Relaxed surfaces of TeHgK2 (Fm-3m)

Miller indices refer to the conventional cell with roughly a = 8.2 Å. A slab's termination, or an adsorbate's site, needn't be the most stable one. Unless it was free, the lattice is the bulk crystal's, which may come from another functional.

A (111) slab (6 Hg, 12 K and 6 Te atoms), relaxed in r2SCAN+rVV10:
24
Lattice="5.7947 0 0 0 10.0367 0 0 0 29.7541" pbc="T T F"
Hg 0 3.357 7.868
K 2.897 1.633 8.942
K 0 6.728 8.954
Te 0 0.016 10.127
Te 2.897 5.003 10.092
K 2.897 8.359 11.316
K 0 3.348 11.364
Hg 2.897 1.66 12.506
Hg 0 6.699 12.508
K 0 0.002 13.688
K 2.897 5.015 13.68
Te 0 3.346 14.877
Te 2.897 8.364 14.877
K 2.897 1.676 16.074
K 0 6.689 16.066
Hg 2.897 5.031 17.248
Hg 0 10.029 17.246
K 0 3.343 18.39
K 2.897 8.369 18.438
Te 0 6.676 19.627
Te 2.897 1.688 19.662
K 2.897 5.058 20.812
K 0 9.999 20.8
Hg 0 3.334 21.886

A (111) slab (3 Hg, 6 K and 3 Te atoms), relaxed in r2SCAN+rVV10 with the first 4 atoms held:
12
Lattice="5.7947 0 0 -2.8974 5.0184 0 0 0 28.5712" pbc="T T F"
Hg 2.897 1.673 12.511
K 0 0 13.694
Te 0 3.346 14.877
K 2.897 1.673 16.06
Hg 0 3.346 7.836
K 2.897 1.673 8.931
Te 0 0 10.118
K 0 3.346 11.354
Hg 0 0 17.227
K 0 3.346 18.429
Te 2.897 1.673 19.635
K 0 0 20.738

A (331) slab (14 Hg, 28 K and 14 Te atoms), relaxed in r2SCAN+rVV10:
56
Lattice="11.5894 0 0 2.8974 12.6293 0 0 0 28.7203" pbc="T T F"
Hg 5.778 3.725 7.841
K 2.769 2.094 8.238
K 8.804 2.114 8.258
Te 11.579 0.075 8.841
Te 5.789 0.294 8.761
K 11.514 10.866 9.027
K 5.854 10.866 9.058
Hg 8.687 8.573 9.746
Hg 2.884 8.787 9.654
K 5.741 6.49 9.983
K 11.632 6.497 10.081
Te 2.886 4.6 10.739
Te 8.697 4.692 10.703
K 11.567 2.657 11.143
K 5.815 2.692 11.199
Hg 8.693 0.727 11.504
Hg 2.898 0.782 11.497
K 8.677 11.358 11.948
K 2.912 11.338 12.031
Te 5.808 9.207 12.264
Te 11.577 9.264 12.251
K 2.881 7.305 12.978
K 8.709 7.299 13.043
Hg 11.599 5.259 13.433
Hg 5.788 5.367 13.381
K 2.913 3.328 14.033
K 8.677 3.333 13.997
Te 5.801 1.295 14.369
Te 11.584 1.364 14.351
K 5.779 11.96 14.687
K 11.605 11.955 14.723
Hg 2.905 9.921 15.339
Hg 8.683 10.029 15.287
K 5.811 7.983 15.742
K 11.572 7.99 15.677
Te 8.705 6.024 16.47
Te 2.885 6.081 16.456
K 5.78 3.95 16.689
K 11.604 3.93 16.772
Hg 2.897 1.877 17.224
Hg 8.691 1.932 17.217
K 14.467 12.596 17.521
K 5.817 0.001 17.577
Te 11.585 10.596 18.017
Te 5.806 10.688 17.981
K 8.65 8.791 18.64
K 2.951 8.798 18.738
Hg 11.595 6.715 18.974
Hg 5.808 6.501 19.066
K 2.838 4.422 19.663
K 8.768 4.422 19.693
Te 5.805 2.584 19.879
Te 11.595 2.365 19.96
K 8.58 0.545 20.463
K 3.026 0.565 20.483
Hg 2.914 11.563 20.879

A (110) slab (5 Hg, 10 K and 5 Te atoms), relaxed in r2SCAN+rVV10:
20
Lattice="5.7947 0 0 0 8.1949 0 0 0 27.1494" pbc="T T F"
K 2.897 1.922 7.722
K 2.897 6.273 7.722
Te 0 0 7.933
Hg 0 4.097 7.87
Te 2.897 4.097 10.568
Hg 2.897 0 10.662
K 0 2.029 10.717
K 0 6.166 10.717
Te 0 0 13.575
K 2.897 2.036 13.575
Hg 0 4.097 13.575
K 2.897 6.159 13.575
K 0 2.029 16.432
K 0 6.166 16.432
Hg 2.897 0 16.487
Te 2.897 4.097 16.582
Te 0 0 19.217
Hg 0 4.097 19.279
K 2.897 1.922 19.427
K 2.897 6.273 19.427

A (210) slab (7 Hg, 14 K and 7 Te atoms), relaxed in r2SCAN+rVV10:
28
Lattice="8.1949 0 0 -4.0975 9.1622 0 0 0 28.3871" pbc="T T F"
K 2.424 7.584 7.851
Hg 5.171 5.662 8.068
Te -0.027 5.487 8.946
Hg -0.511 8.874 9.229
K 2.034 2.811 9.562
K 6.148 2.658 9.685
Te 0.048 0.009 10.456
K -2.11 6.456 11.491
K 2.074 6.483 11.516
Hg 0.017 3.749 12.346
Te 4.079 3.685 12.32
K 2.064 0.946 13.225
K 6.15 0.95 13.264
Te 0 7.33 14.194
Hg 4.097 7.33 14.194
K 6.142 4.547 15.123
K 2.034 4.551 15.163
Hg 4.081 1.748 16.041
Te 0.019 1.812 16.067
K -2.074 8.177 16.871
K 2.11 8.203 16.896
Te 4.049 5.488 17.932
K 6.144 2.84 18.703
K 2.063 2.687 18.826
Hg 0.511 5.786 19.158
Te 4.124 0.01 19.441
Hg 3.024 8.997 20.319
K -2.424 7.075 20.536
